Relaxed structures: amorphous SiO2/HfO2 with an oxide layer of 75% Y and 25% V

Each slab has the added oxide between SiO2 below and HfO2 above. Learned potentials melted, quenched and relaxed it. DFT then relaxed only its middle, for up to 12 steps.

A slab (Hf24O110Si24V2Y6), relaxed in r2SCAN:
166
Lattice="10.5 0 0 0 10.5 0 0 0 30" pbc="T T F"
O 2.996 5.014 5.334
O 5.366 3.873 5.735
O 5.246 6.572 5.675
Si 4.455 5.193 6.037
O 0.257 4.085 6.298
O 7.318 8.254 6.269
Si 1.819 4.564 6.401
O 7.016 1.911 6.473
O 10.146 8.079 6.623
Si 5.887 7.631 6.759
O 3.101 0.407 6.855
O 2.465 3.141 6.923
Si 5.922 2.995 6.995
O 4.772 8.794 7.012
O 1.563 6.036 7.065
Si 8.675 8.676 7.107
O 8.685 10.321 7.156
O 2.119 8.527 7.441
Si 8.118 1.306 7.508
Si 0.922 7.451 7.504
Si 3.167 1.871 7.603
O 9.255 2.443 7.619
Si 3.418 9.474 7.588
O 4.248 5.209 7.695
O 4.739 2.2 7.751
Si 10.026 3.853 7.752
O 6.521 4.073 8.086
O 6.17 6.789 8.133
O 9.201 5.213 8.152
O 8.483 7.932 8.533
Si 5.619 5.339 8.605
O 7.323 1.287 8.922
O 0.644 3.569 8.906
O 0.328 7.123 8.997
O 2.486 1.594 9.058
Si 9.276 6.598 9.051
O 3.622 9.763 9.191
O 6.107 9.549 9.706
Si 1.485 2.599 9.907
O 4.423 7.417 10.134
Si 6.853 0.397 10.185
O 5.425 5.077 10.16
Si 4.645 9.046 10.26
O 8.613 6.41 10.474
O 0.508 1.841 10.913
O 2.307 3.614 11.02
O 8.185 10.483 11.018
Si 4.939 6.263 11.127
O 5.815 1.163 11.227
O 7.993 4.489 11.875
Si 7.938 6.119 11.886
O 4.662 9.196 11.858
O 6.314 6.675 11.968
O 4.673 3.266 12.15
O 3.776 5.683 12.1
Si 3.307 4.117 12.239
Si 4.953 1.719 12.476
Si 8.407 0.314 12.578
O 8.037 1.911 12.67
O 3.479 1.022 12.786
Y 0.788 2.543 12.866
O 8.697 6.856 13.049
O 9.96 0.254 13.073
Si 8.13 3.469 13.095
Y 5.841 8.494 13.549
O 7.625 9.721 13.47
O 2.514 3.765 13.616
O 9.563 3.583 13.857
O 5.628 1.646 13.97
O 1.672 10.055 13.992
O 6.951 3.893 14.104
Si 3.145 0.185 14.158
Si 0.231 0.072 14.525
O 4.185 9.492 14.53
O 0.448 1.632 14.939
Y 8.676 7.888 14.889
Si 6.262 2.733 15.033
O 6.677 7.015 15.073
O 3.276 1.079 15.519
O 9.962 9.66 15.574
O 7.613 2.031 15.682
Hf 9.58 2.971 15.944
O 5.257 3.642 15.916
Y 2.956 3.388 16.116
O 3.642 5.842 16.123
O 6.556 9.64 16.06
O 0.739 4.153 16.231
O 10.037 6.989 16.24
Hf 4.547 10.014 16.522
Y 6.071 5.784 16.637
O 2.517 8.651 16.625
O 8.583 4.561 16.752
O 5.525 1.233 17.029
Hf 7.593 0.431 17.125
V 3.112 7.117 17.131
O 4.896 8.014 17.111
O 9.443 1.464 17.341
O 1.55 2.206 17.525
Hf 10.257 5.471 17.462
Y 0.215 8.588 17.802
O 1.615 6.562 17.872
O 8.684 9.54 18.214
O 3.731 3.22 18.381
V 0.46 1.756 18.618
O 4.04 10.144 18.605
O 6.615 6.62 18.736
O 0.868 10.495 18.701
O 3.847 6.736 18.808
O 9.589 6.818 18.792
Hf 5.21 1.911 18.914
O 10.024 3.353 18.851
O 6.803 0.543 19.049
Hf 5.251 8.205 19.163
O 6.66 3.223 19.252
O 1.416 4.93 19.949
O 1.581 8.439 19.851
O 1.497 1.778 20.148
Hf 8.402 3.256 20.103
Hf 8.136 6.915 20.096
Hf 2.52 10.216 20.062
Hf 2.736 3.481 20.176
Hf 2.415 6.617 20.218
Hf 8.215 10.089 20.15
O 6.802 8.609 20.343
O 9.127 1.422 20.583
O 4.078 1.569 20.584
O 3.887 5.045 20.734
O 8.851 5.078 20.674
O 9.335 8.517 20.703
O 3.964 8.561 20.681
O 2.757 3.268 22.293
O 8.008 3.266 22.285
O 2.77 6.778 22.29
O 8.021 6.778 22.28
O 2.756 10.289 22.295
O 8.007 10.289 22.284
O 0.037 3.273 22.491
O 5.286 3.273 22.49
O 0.048 6.776 22.481
O 5.296 6.777 22.478
O 0.037 10.28 22.491
O 5.285 10.28 22.49
Hf 4.169 1.527 22.781
Hf 9.421 1.526 22.774
Hf 4.181 5.026 22.772
Hf 9.434 5.024 22.767
Hf 4.181 8.527 22.774
Hf 9.433 8.527 22.766
Hf 1.512 3.273 23.881
Hf 6.764 3.273 23.874
Hf 1.519 6.775 23.875
Hf 6.771 6.776 23.866
Hf 1.511 10.277 23.882
Hf 6.764 10.278 23.873
O 2.815 5.025 24.245
O 8.065 5.025 24.236
O 2.815 8.528 24.246
O 8.066 8.529 24.235
O 0.363 1.526 24.304
O 2.807 1.528 24.262
O 5.616 1.527 24.302
O 8.058 1.527 24.253
O 0.374 5.029 24.298
O 5.625 5.031 24.294
O 0.373 8.523 24.297
O 5.627 8.524 24.296

A slab (Hf24O110Si24V2Y6), relaxed in r2SCAN:
166
Lattice="10.5 0 0 0 10.5 0 0 0 30" pbc="T T F"
O 10.183 8.895 5.454
O 0.717 1.18 5.677
O 9.416 6.224 5.725
O 10.373 3.712 5.803
O 7.665 4.291 6.075
Si 0.645 10.102 6.149
O 4.187 0.811 6.172
O 5.076 3.48 6.217
Si 9.2 7.764 6.22
O 7.568 8.087 6.274
O 2.205 9.547 6.305
O 2.51 2.918 6.354
Si 9.216 4.729 6.379
Si 0.905 2.618 6.48
O 4.89 8.663 6.627
Si 3.995 2.358 6.746
Si 6.223 4.49 6.823
O 5.842 6.102 6.785
Si 3.746 9.859 6.846
Si 6.169 7.696 7.083
O 10.27 10.38 7.483
O 9.73 7.758 7.755
O 9.373 4.705 8.009
O 0.59 2.769 8.1
O 4.166 2.169 8.366
O 6.368 3.982 8.351
Si 9.988 9.17 8.496
O 3.679 10.112 8.466
O 6.127 0.39 8.648
O 6.428 7.874 8.706
Si 10.389 3.931 9.022
Si 4.596 0.791 9.129
O 0.977 9.071 9.117
O 8.571 9.499 9.174
O 4.908 5.55 9.611
O 3.048 7.645 9.588
O 0.983 4.924 9.708
Si 7.35 10.474 9.679
Si 5.704 4.146 9.838
O 7.873 1.368 10.248
O 9.567 3.307 10.277
Si 6.509 7.893 10.337
Si 1.925 8.594 10.303
Si 3.99 6.619 10.404
O 4.637 0.594 10.695
O 4.626 3.254 10.707
O 7.042 3.937 10.725
O 6.799 9.436 10.847
Si 8.178 2.807 10.937
O 7.606 6.866 10.942
O 5.106 7.56 11.101
Si 1.616 4.928 11.21
O 0.927 7.709 11.184
O 2.51 9.767 11.265
O 2.983 5.817 11.358
O 2.102 3.437 11.547
Si 3.728 0.105 11.954
Si 3.627 3.076 11.996
O 0.616 5.47 12.361
O 8.2 2.459 12.499
Si 8.022 6.639 12.514
O 3.365 1.565 12.563
Si 0.464 7.088 12.589
O 9.402 7.461 12.751
O 4.482 9.788 13.094
O 4.131 3.978 13.237
O 8.076 5.189 13.175
O 6.924 7.341 13.507
O 1.333 7.65 13.784
Y 6.331 9.341 13.936
Si 8.199 2.153 14.063
O 7.259 0.821 14.432
O 9.704 1.962 14.562
Y 7.063 5.51 15.027
O 7.471 3.258 15.091
Y 3.616 4.031 15.226
Y 1.491 8.767 15.51
O 4.548 2.118 15.67
O 9.718 8.113 15.701
O 3.453 8.19 15.858
O 6.11 8.224 15.917
O 1.756 0.554 15.976
O 5.194 4.925 16.402
Y 6.669 1.712 16.479
Y 10.498 1.873 16.454
O 1.81 3.477 16.551
O 8.629 5.702 16.685
Si 4.746 8.533 16.683
O 0.969 6.457 16.779
Hf 3.343 1.222 16.892
V 9.812 7.014 16.901
O 8.63 0.639 17.019
O 4.846 10.236 17.002
O 1.398 9.183 17.878
Hf 1.406 4.712 18.098
O 3.864 2.854 18.155
O 6.912 3.411 18.215
O 10.015 3.402 18.156
O 4.562 8.085 18.281
O 9.333 8.051 18.268
Hf 5.068 4.663 18.426
O 0.132 0.909 18.638
O 3.21 5.612 18.588
O 6.659 0.892 18.683
Hf 8.456 4.788 18.706
O 6.711 5.924 18.718
Hf 8.685 10.222 18.739
O 10.273 5.767 18.846
O 3.181 0.502 18.876
O 7.092 9.018 19.245
Hf 5.194 10.008 19.194
V 1.37 9.998 19.312
O 1.631 3.455 19.766
O 10.266 9.375 20.002
Hf 3.335 2.241 20.091
Hf 6.807 2.346 20.111
Hf 10.353 2.347 20.051
Hf 3.401 7.251 20.051
Hf 10.303 7.348 20.149
O 5.1 3.474 20.207
Hf 6.599 7.336 20.177
O 8.539 3.554 20.315
O 2.243 8.937 20.306
O 8.598 0.982 20.457
O 5.054 0.966 20.645
O 4.979 6.096 20.593
O 1.565 6.42 20.601
O 8.504 6.463 20.579
O 4.968 8.631 20.623
O 1.534 1.067 20.678
O 3.302 2.164 22.271
O 6.801 2.161 22.272
O 10.308 2.166 22.273
O 3.3 7.413 22.27
O 6.805 7.41 22.267
O 10.312 7.416 22.27
O 3.299 4.886 22.468
O 6.801 4.883 22.464
O 10.302 4.886 22.464
O 3.303 10.136 22.471
O 6.802 10.134 22.465
O 10.304 10.136 22.47
Hf 5.049 5.998 22.75
Hf 5.051 0.75 22.756
Hf 8.552 0.748 22.757
Hf 1.553 0.751 22.757
Hf 1.551 6.003 22.754
Hf 8.55 5.998 22.752
Hf 3.298 3.413 23.857
Hf 6.799 3.412 23.856
Hf 10.302 3.415 23.857
Hf 3.303 8.662 23.856
Hf 6.802 8.66 23.854
Hf 10.305 8.664 23.858
O 1.552 2.122 24.23
O 5.05 2.117 24.229
O 8.548 2.117 24.228
O 1.552 7.37 24.23
O 5.053 7.365 24.223
O 8.553 7.367 24.223
O 1.548 4.564 24.283
O 5.05 4.558 24.278
O 8.55 4.559 24.279
O 1.554 9.812 24.287
O 5.054 9.807 24.281
O 8.55 9.808 24.282

A slab (Hf24O110Si24V2Y6), relaxed in r2SCAN:
166
Lattice="10.5 0 0 0 10.5 0 0 0 30" pbc="T T F"
O 1.71 0.561 5.47
O 2.025 3.406 5.597
O 9.518 6.581 5.85
O 8.828 3.955 5.908
O 2.77 6.049 5.86
O 10.242 9.147 5.944
O 4.935 7.755 5.973
O 2.35 8.626 5.978
Si 1.447 2 6.191
O 10.325 1.927 6.314
Si 1.227 9.735 6.313
O 7.623 1.511 6.418
Si 3.375 7.465 6.428
O 7.717 8.217 6.524
Si 2.111 4.739 6.573
Si 9.323 7.994 6.632
Si 8.882 2.516 6.685
Si 9.522 5.212 6.692
Si 6.15 8.318 6.944
O 5.924 9.937 7.037
O 0.576 4.932 7.072
Si 6.875 0.625 7.585
O 2.175 1.933 7.648
O 3.033 4.495 7.869
O 1.116 10.161 7.903
O 8.635 5.38 8.06
O 3.365 7.484 8.053
O 9.944 7.774 8.138
O 8.842 2.826 8.283
O 5.944 7.46 8.324
O 8.086 10.448 8.43
O 5.98 1.523 8.577
Si 1.67 0.915 8.8
Si 8.258 4.146 9.035
Si 4.543 7.228 9.143
O 6.67 3.954 9.258
Si 3.356 4.508 9.448
O 0.636 1.71 9.673
Si 5.747 2.698 9.651
O 2.799 0.154 9.761
O 4.211 3.15 9.778
O 4.364 5.761 9.773
Y 10.198 7.355 10.075
Si 8.155 10.111 10.098
O 1.562 8.262 10.197
O 4.27 8.411 10.226
O 2.048 4.512 10.368
O 8.631 8.644 10.425
Si 2.837 9.166 10.412
O 8.977 4.286 10.508
O 6.627 10.271 10.697
O 9.099 0.627 11.088
O 6.279 2.272 11.121
Y 0.579 3.167 11.108
Si 6.065 0.815 11.787
O 9.846 5.928 12.106
O 2.76 9.268 12.108
O 4.498 0.696 12.227
Si 8.787 4.618 12.154
Si 10.094 0.509 12.395
O 0.954 1.419 12.424
O 0.045 9.423 12.524
O 7.278 4.758 12.611
O 9.618 3.522 12.952
O 1.387 7.226 13.028
Si 1.449 8.829 13.011
O 6.82 0.609 13.187
O 1.452 4.524 13.275
Si 0.565 5.875 13.275
Y 3.234 2.578 13.431
O 5.056 3.531 13.514
Hf 4.026 9.894 13.731
O 9.305 0.853 13.779
Si 6.516 4.013 13.905
Si 7.801 1.174 14.341
O 5.423 8.811 14.387
O 1.984 9.446 14.405
O 7.468 2.776 14.459
O 10.249 5.853 14.675
O 3.633 0.903 14.86
O 6.498 5.162 15.024
O 1.882 2.692 15.095
Hf 0.262 3.73 15.157
O 7.58 0.383 15.717
Y 1.632 0.664 15.957
O 2.073 7.271 16.123
Y 6.571 9.012 16.128
O 10.203 2.035 16.233
O 7.92 7.244 16.523
Y 10.235 7.253 16.475
O 0.828 4.713 16.776
Hf 6.998 5.414 16.863
O 4.278 5.915 16.882
O 8.476 4.159 17.014
O 4.414 8.669 16.982
O 0.392 9.372 17.032
V 3.31 7.275 17.176
O 5.682 3.767 17.502
O 4.838 1.142 17.731
Hf 9.029 2.41 17.796
O 2.293 0.75 18.28
Si 5.691 2.35 18.342
O 6.384 9.662 18.431
O 7.222 1.831 18.542
O 10.086 6.438 18.464
O 9.35 0.309 18.647
O 6.104 6.105 18.648
O 2.671 6.21 18.67
O 2.558 8.716 18.654
Hf 4.27 9.965 18.708
Hf 0.853 4.758 18.751
Hf 4.348 4.804 18.861
Hf 0.815 9.961 18.933
O 10.214 3.214 19.092
O 2.531 3.704 19.244
V 7.818 10.219 19.291
O 4.867 2.957 19.645
O 8.123 8.487 19.847
O 4.556 8.348 20.098
Hf 2.703 1.857 20.179
Hf 9.633 7.096 20.295
Hf 6.26 7.207 20.265
Hf 2.622 7.429 20.298
O 0.716 8.453 20.298
O 4.093 0.478 20.472
O 1.117 0.711 20.592
O 0.919 5.876 20.647
O 4.438 5.858 20.642
O 7.577 0.405 20.712
O 7.933 6.044 20.717
O 9.649 1.839 22.347
O 2.664 7.083 22.348
O 9.654 7.085 22.343
O 2.655 1.835 22.353
O 6.155 1.842 22.358
O 6.17 7.09 22.352
O 2.66 4.556 22.549
O 9.659 4.556 22.545
O 2.662 9.808 22.54
O 6.16 9.812 22.547
O 9.657 9.811 22.537
O 6.159 4.562 22.555
Hf 0.908 0.423 22.826
Hf 4.41 0.426 22.839
Hf 7.908 0.43 22.832
Hf 0.909 5.669 22.83
Hf 4.41 5.674 22.837
Hf 7.912 5.678 22.834
Hf 2.656 3.085 23.941
Hf 6.157 3.092 23.945
Hf 9.655 3.086 23.936
Hf 2.661 8.337 23.931
Hf 6.165 8.34 23.937
Hf 9.66 8.339 23.927
O 0.9 1.789 24.302
O 4.403 1.792 24.314
O 7.908 1.797 24.31
O 0.91 7.042 24.296
O 4.415 7.043 24.307
O 7.92 7.046 24.309
O 0.907 4.233 24.364
O 4.404 4.235 24.369
O 7.909 4.24 24.366
O 0.911 9.483 24.351
O 4.41 9.483 24.361
O 7.913 9.49 24.359

A slab (Hf24O110Si24V2Y6), relaxed in r2SCAN:
166
Lattice="10.5 0 0 0 10.5 0 0 0 30" pbc="T T F"
O 8.546 9.016 5.444
O 9.991 1.163 5.641
O 8.214 6.169 5.674
O 1.482 3.083 6.069
O 9.409 3.753 6.087
Si 7.879 7.685 6.208
Si 9.007 10.452 6.196
O 6.736 4.058 6.27
O 7.59 0.715 6.412
Si 10.462 2.546 6.43
O 2.165 5.665 6.353
O 6.249 7.796 6.363
Si 8.198 4.75 6.517
O 4.088 3.887 6.69
O 3.49 7.952 6.657
Si 2.477 4.132 6.838
O 5.176 10.099 6.879
Si 4.969 8.501 7.101
Si 5.566 3.624 7.318
Si 2.273 7.023 7.251
O 0.841 7.789 7.3
Si 6.334 0.602 7.431
O 9.816 9.944 7.521
O 5.664 2.043 7.631
O 8.616 7.689 7.645
O 10.492 2.224 8.013
Si 10.016 8.405 8.022
O 8.33 4.993 8.134
O 2.137 4.033 8.422
O 5.89 4.426 8.717
O 4.992 8.235 8.69
O 6.987 0.029 8.796
O 2.608 6.528 8.776
Si 7.31 4.896 9.398
O 1.281 0.674 9.509
Si 0.031 1.736 9.506
Si 2.043 5.19 9.551
O 10.157 8.49 9.646
O 8.981 1.391 9.758
O 0.486 5.376 10.047
O 6.753 6.247 10.067
Si 7.664 0.583 10.17
O 3.321 9.475 10.194
O 3.807 1.445 10.305
Si 4.576 8.432 10.251
Si 2.578 0.385 10.441
O 8.399 4.258 10.465
O 0.28 2.905 10.594
O 3.03 4.745 10.742
O 6.515 1.566 10.818
Si 9.999 4.317 10.857
O 6.1 8.677 10.855
Si 9.435 8.709 11.084
O 8.399 9.965 11.118
Si 6.93 7.311 11.26
Si 4.987 1.609 11.434
O 4.054 7.356 11.374
O 8.517 7.447 11.462
O 1.836 0.495 11.889
O 4.494 3.007 12.206
Si 3.409 4.253 12.233
O 0.048 8.75 12.282
O 10.062 4.63 12.435
O 4.962 0.535 12.606
O 6.306 6.786 12.645
Si 4.675 6.891 12.844
O 2.033 3.947 13.029
O 4.17 5.381 13.074
O 1.211 6.481 13.299
V 1.317 0.18 13.515
Si 0.771 4.889 13.51
Si 0.529 7.906 13.629
O 4.439 7.764 14.144
O 10.351 0.575 14.181
O 1.658 9.031 14.155
O 2.473 1.036 14.394
Y 4.732 1.491 14.469
O 9.884 7.721 14.726
O 6.334 3.081 15.03
O 0.278 4.576 14.984
O 3.86 3.383 15.556
O 4.595 10.206 15.742
Y 5.621 8.272 15.823
V 5.337 3.97 16.043
Y 2.436 10.346 16.277
Y 9.373 3.889 16.45
O 5.755 5.706 16.352
O 7.833 8.935 16.461
Y 9.619 0.411 16.585
O 8.481 5.855 16.624
O 1.011 1.592 16.742
Hf 9.357 7.636 16.651
O 8.247 2.058 16.808
O 0.593 9.151 16.814
O 5.639 3.372 17.652
O 5.574 7.715 18.064
Hf 6.822 5.761 18.159
O 0.145 3.821 18.262
O 2.869 0.214 18.401
O 5.738 0.354 18.44
O 0.098 7.254 18.35
O 2.787 7.466 18.438
O 8.28 0.191 18.515
Hf 7.003 2.006 18.539
O 2.828 3.704 18.521
O 7.945 4.025 18.533
O 8.04 7.401 18.578
O 0.373 0.287 18.749
Hf 1.44 2.122 18.693
Y 1.58 5.548 18.707
Hf 1.367 8.979 18.913
Hf 6.837 9.171 18.866
O 5.289 5.522 19.527
Hf 4.17 7.369 19.889
Hf 4.22 0.399 19.954
O 5.351 2.222 20.013
Hf 4.149 3.821 20.008
Hf 9.357 3.909 20.04
Hf 9.471 0.35 20.15
Hf 9.377 7.192 20.122
O 0.05 2.208 20.228
O 5.303 9.083 20.227
O 0.073 5.534 20.292
O 2.809 1.996 20.442
O 8.036 2.051 20.372
O 0.014 8.936 20.364
O 2.919 5.633 20.479
O 8.019 5.624 20.519
O 2.777 9.084 20.463
O 8.01 9.118 20.536
O 3.941 0.332 22.145
O 3.94 3.836 22.146
O 3.942 7.334 22.145
O 9.193 0.334 22.153
O 9.19 3.837 22.153
O 9.193 7.333 22.152
O 1.414 0.339 22.344
O 6.666 0.341 22.344
O 1.412 3.838 22.342
O 6.665 3.84 22.345
O 1.415 7.338 22.343
O 6.666 7.34 22.346
Hf 2.528 2.09 22.629
Hf 7.78 2.09 22.636
Hf 2.529 5.588 22.63
Hf 7.78 5.589 22.638
Hf 2.53 9.088 22.63
Hf 7.781 9.09 22.637
Hf 5.192 0.338 23.73
Hf 10.445 0.338 23.737
Hf 5.193 3.838 23.73
Hf 10.445 3.838 23.736
Hf 5.193 7.338 23.731
Hf 10.445 7.338 23.735
O 3.898 2.087 24.1
O 9.149 2.09 24.109
O 3.9 5.59 24.101
O 9.15 5.59 24.112
O 3.9 9.086 24.103
O 9.151 9.086 24.11
O 1.091 2.089 24.157
O 6.339 2.089 24.158
O 1.093 5.587 24.156
O 6.34 5.588 24.159
O 1.092 9.089 24.156
O 6.339 9.091 24.157

A slab (Hf24O110Si24V2Y6), relaxed in r2SCAN:
166
Lattice="10.5 0 0 0 10.5 0 0 0 30" pbc="T T F"
O 1.194 2.421 5.437
O 9.444 0.815 5.797
O 1.853 4.984 5.82
O 3.773 2.955 5.862
O 1.628 7.661 5.915
O 3.962 6.274 6.141
O 5.391 8.342 6.071
O 7.312 9.922 6.096
O 5.031 0.62 6.211
Si 2.246 3.444 6.155
O 1.341 10.381 6.216
Si 0.433 1.247 6.259
O 9.752 8.802 6.385
Si 2.404 6.354 6.51
O 6.418 5.698 6.642
Si 8.786 10.09 6.648
Si 0.856 8.887 6.653
Si 5.823 9.786 6.685
Si 4.861 2.137 6.769
O 6.269 3.005 6.781
Si 5.295 6.881 6.785
Si 6.443 4.4 7.634
O 0.125 1.775 7.762
O 2.088 3.343 7.754
O 2.34 6.485 8.139
O 4.353 1.982 8.32
O 1.108 8.76 8.251
O 5.719 9.681 8.313
O 8.699 10.322 8.264
O 5.27 7.155 8.386
O 5.158 4.375 8.63
Si 0.986 2.712 8.742
O 7.704 4.504 8.665
Si 1.553 7.498 9.152
Si 5.941 8.342 9.242
O 0.121 3.906 9.389
Si 4.582 3.113 9.47
O 7.539 8.298 9.547
O 0.311 6.628 9.698
Si 8.326 9.726 9.703
O 1.487 1.752 9.94
O 3.358 3.721 10.311
Si 7.817 4.391 10.335
O 7.286 0.271 10.369
Si 0.118 5.179 10.383
O 2.384 8.083 10.392
O 5.531 2.288 10.513
O 8.146 2.773 10.586
O 5.128 8.45 10.612
O 9.582 9.541 10.699
Si 6.976 1.733 10.928
O 9.108 5.184 10.937
O 6.569 4.764 11.247
O 2.607 0.044 11.514
Si 1.646 1.353 11.49
O 1.302 4.931 11.456
Si 2.665 4.085 11.741
Si 2.348 8.951 11.753
O 0.207 0.932 12.188
Si 5.123 8.331 12.208
Si 10.124 9.871 12.202
O 2.208 2.61 12.343
O 0.889 8.875 12.458
O 6.98 1.535 12.57
O 3.561 8.369 12.675
O 3.615 4.856 12.755
O 6.078 7.217 12.821
O 5.904 9.652 12.793
Y 5.823 4.996 13.303
O 9.011 9.849 13.341
Si 6.015 0.596 13.512
O 4.54 1.207 13.685
O 8.485 6.443 14.041
Y 7.554 8.375 14.149
Y 8.78 2.062 14.208
O 0.748 6.211 14.216
O 6.971 3.248 14.622
O 9.768 4.072 14.745
Si 9.795 5.745 14.673
O 6.839 0.285 14.857
O 4.836 6.123 14.883
V 3.84 2.027 15.119
O 3.944 3.667 15.065
Y 2.642 5.643 15.064
O 2.371 1.542 15.651
O 9.922 1.658 15.986
O 6.378 8.406 16.105
O 9.655 6.099 16.323
O 4.932 1.6 16.454
Hf 6.58 3.161 16.59
O 3.262 7.249 16.625
Hf 5.26 6.814 16.67
Hf 10.331 3.675 16.823
O 1.629 4.621 16.793
O 6.265 5.072 16.878
O 9.252 9.084 16.889
Hf 5.98 10.241 16.918
O 7.462 1.183 17.247
O 8.348 3.625 17.312
V 9.568 7.457 17.5
O 4.077 9.789 17.544
Hf 10.024 0.428 17.585
O 1.308 10.084 17.881
Y 2.822 1.265 17.998
O 0.645 2.208 18.233
O 0.562 7.588 18.227
Hf 2.534 8.373 18.153
O 3.299 3.297 18.591
O 8.43 7.024 18.612
O 5.991 2.963 18.688
O 10.313 4.529 18.694
O 5.443 6.587 18.683
O 6.385 10.138 18.867
Hf 1.969 4.743 19.02
Y 7.289 5.097 19.006
O 2.706 6.542 19.096
Hf 7.362 1.531 19.307
O 9.312 0.945 19.417
O 3.72 1.117 19.991
Hf 10.12 2.999 20.042
O 3.415 8.647 19.968
O 8.23 3.295 20.06
Hf 4.58 3.109 20.261
Hf 4.946 9.912 20.335
Hf 4.423 6.585 20.372
O 3.465 4.736 20.587
O 5.961 4.764 20.73
O 6.133 1.222 20.841
O 0.981 4.255 20.778
O 5.82 8.136 20.862
O 4.835 2.893 22.437
O 10.085 2.894 22.436
O 4.833 6.396 22.436
O 10.083 6.396 22.434
O 4.833 9.893 22.434
O 10.084 9.896 22.434
O 2.113 2.887 22.632
O 7.362 2.888 22.632
O 2.112 6.386 22.631
O 7.362 6.386 22.634
O 2.112 9.887 22.631
O 7.362 9.887 22.631
Hf 0.999 1.137 22.92
Hf 6.249 1.137 22.919
Hf 0.999 4.637 22.919
Hf 6.249 4.639 22.921
Hf 1 8.137 22.918
Hf 6.249 8.137 22.92
Hf 3.585 2.886 24.021
Hf 8.836 2.888 24.021
Hf 3.584 6.386 24.021
Hf 8.836 6.387 24.02
Hf 3.585 9.886 24.019
Hf 8.835 9.887 24.02
O 2.44 1.136 24.446
O 4.881 1.139 24.392
O 7.69 1.137 24.444
O 10.131 1.142 24.393
O 2.439 4.636 24.446
O 4.88 4.641 24.392
O 7.69 4.637 24.448
O 10.131 4.643 24.39
O 2.44 8.136 24.444
O 4.88 8.142 24.393
O 7.691 8.137 24.445
O 10.131 8.142 24.39
